Relaxed structures: F-43m InP(111)B on Fm-3m SrF2(111)

4 cells of InP(111)B on 4 of SrF2(111), with [1-10] along [10-1]; the film is strained by −1.9% and −1.9% in the plane and +1.3% along its normal. The learned potential PET-MAD placed the film on the substrate, for up to three pairs of terminations. DFT then relaxed up to 6 Å on each side of the interface, with the rest of the substrate held and the rest of the film rigid, and the same atoms of each slab alone.

The interface (48 F, 28 In, 28 P and 24 Sr atoms), relaxed in r2SCAN+rVV10:
128
Lattice="8.1655 0 0 -4.0827 7.0715 0 0 0 57.6" pbc="T T F"
F 0.004 0.002 6.628
F 4.087 0.002 6.628
F -2.037 3.538 6.628
F 2.046 3.538 6.628
Sr 2.043 1.178 7.444
Sr 6.126 1.178 7.444
Sr 0.002 4.714 7.444
Sr 4.085 4.714 7.444
F 0.004 2.357 8.282
F 4.087 2.357 8.282
F -2.038 5.893 8.282
F 2.045 5.893 8.282
F 2.043 1.18 9.92
F 6.125 1.18 9.92
F 0.001 4.716 9.92
F 4.084 4.716 9.92
Sr -0.002 2.357 10.76
Sr 4.081 2.357 10.76
Sr -2.044 5.893 10.76
Sr 2.039 5.893 10.76
F 0 0 11.596
F 4.083 0 11.596
F -2.041 3.536 11.596
F 2.041 3.536 11.596
F 0 2.357 13.263
F 4.083 2.357 13.263
F -2.041 5.893 13.263
F 2.041 5.893 13.263
Sr 0 0 14.097
Sr 4.083 0 14.097
Sr -2.041 3.536 14.097
Sr 2.041 3.536 14.097
F 2.041 1.179 14.93
F 6.124 1.179 14.93
F 0 4.714 14.93
F 4.083 4.714 14.93
F 0 0 16.597
F 4.083 0 16.597
F -2.041 3.536 16.597
F 2.041 3.536 16.597
Sr 2.041 1.179 17.43
Sr 6.124 1.179 17.43
Sr 0 4.714 17.43
Sr 4.083 4.714 17.43
F 0 2.357 18.264
F 4.083 2.357 18.264
F -2.041 5.893 18.264
F 2.041 5.893 18.264
F 2.041 1.179 19.93
F 6.124 1.179 19.93
F 0 4.714 19.93
F 4.083 4.714 19.93
Sr 0.004 2.355 20.753
Sr 4.078 2.355 20.753
Sr -2.042 5.898 20.753
Sr 2.041 5.893 20.764
F -2.042 3.536 21.581
F 2.041 3.54 21.604
F 0.003 7.069 21.604
F 4.079 7.069 21.604
F 0.002 2.355 23.232
F 4.077 2.356 23.232
F -2.044 5.897 23.232
F 2.041 5.892 23.27
Sr 6.122 3.536 24.024
Sr 0.003 0.003 24.09
Sr 4.077 0.002 24.088
Sr 2.04 3.53 24.09
F 2.041 1.178 24.887
F 6.122 1.227 24.915
F -0.044 4.69 24.915
F 4.123 4.69 24.927
P 2.039 3.627 27.421
P 0.098 7.013 27.42
P 4.001 7.026 27.421
In 0.368 2.143 28.496
In 3.72 2.139 28.48
In -2.036 6.313 28.48
In 2.052 5.885 28.556
P -0.03 2.373 31.011
P 4.121 2.369 31.001
P -2.034 5.851 31.001
P 2.051 5.886 31.085
In 2.045 1.175 31.9
In 6.126 1.161 31.929
In 0.015 4.719 31.929
In 4.082 4.713 31.928
P 2.054 1.171 34.468
P 6.136 1.171 34.468
P 0.012 4.706 34.468
P 4.095 4.706 34.468
In -2.029 3.528 35.365
In 2.054 3.528 35.365
In -4.071 7.064 35.365
In 0.012 7.064 35.365
P -2.029 3.528 37.909
P 2.054 3.528 37.909
P -4.071 7.064 37.909
P 0.012 7.064 37.909
In 0.012 2.349 38.807
In 4.095 2.349 38.807
In -2.029 5.885 38.807
In 2.054 5.885 38.807
P 0.012 2.349 41.351
P 4.095 2.349 41.351
P -2.029 5.885 41.351
P 2.054 5.885 41.351
In 2.054 1.171 42.249
In 6.136 1.171 42.249
In 0.012 4.706 42.249
In 4.095 4.706 42.249
P 2.054 1.171 44.793
P 6.136 1.171 44.793
P 0.012 4.706 44.793
P 4.095 4.706 44.793
In 2.052 3.527 45.611
In -4.071 7.066 45.608
In 0.013 7.063 45.606
In -2.029 3.53 45.927
P 0.062 0.02 48.122
P 4.059 0.013 48.12
P 2.058 3.489 48.125
In 2.062 5.893 48.453
P -2.031 3.528 48.741
In 0.207 2.245 49.365
In 3.901 2.236 49.365
In -2.024 6.105 49.368
P 2.049 1.171 50.968

The strained slab of F-43m InP(111)B alone (28 In and 28 P atoms), relaxed in r2SCAN+rVV10:
56
Lattice="8.1655 0 0 -4.0827 7.0715 0 0 0 38.4" pbc="T T F"
P 2.031 3.609 7.413
P 0.073 7.02 7.408
P 4.008 7.031 7.41
In 0.381 2.128 8.543
In 3.692 2.126 8.533
In -2.045 6.333 8.533
In 2.041 5.886 8.551
P 4.118 2.367 11.044
P -2.038 5.848 11.045
P -0.032 2.369 11.052
P 2.045 5.884 11.094
In 2.043 1.171 11.94
In 6.124 1.151 11.961
In 0.018 4.718 11.961
In 4.069 4.715 11.96
P 2.054 1.165 14.502
P 6.136 1.165 14.502
P 0.012 4.7 14.502
P 4.095 4.7 14.502
In -2.029 3.522 15.4
In 2.054 3.522 15.4
In -4.07 7.058 15.4
In 0.012 7.058 15.4
P -2.029 3.522 17.944
P 2.054 3.522 17.944
P -4.07 7.058 17.944
P 0.012 7.058 17.944
In 0.012 2.343 18.842
In 4.095 2.343 18.842
In -2.029 5.879 18.842
In 2.054 5.879 18.842
P 0.012 2.343 21.386
P 4.095 2.343 21.386
P -2.029 5.879 21.386
P 2.054 5.879 21.386
In 2.054 1.165 22.284
In 6.136 1.165 22.284
In 0.012 4.7 22.284
In 4.095 4.7 22.284
P 2.054 1.165 24.828
P 6.136 1.165 24.828
P 0.012 4.7 24.828
P 4.095 4.7 24.828
In 2.052 3.522 25.646
In -4.071 7.06 25.643
In 0.013 7.057 25.641
In -2.029 3.524 25.962
P 0.063 0.014 28.157
P 4.059 0.007 28.155
P 2.058 3.483 28.16
In 2.062 5.887 28.488
P -2.031 3.522 28.776
In 0.207 2.239 29.4
In 3.901 2.23 29.4
In -2.024 6.099 29.403
P 2.049 1.165 31.003
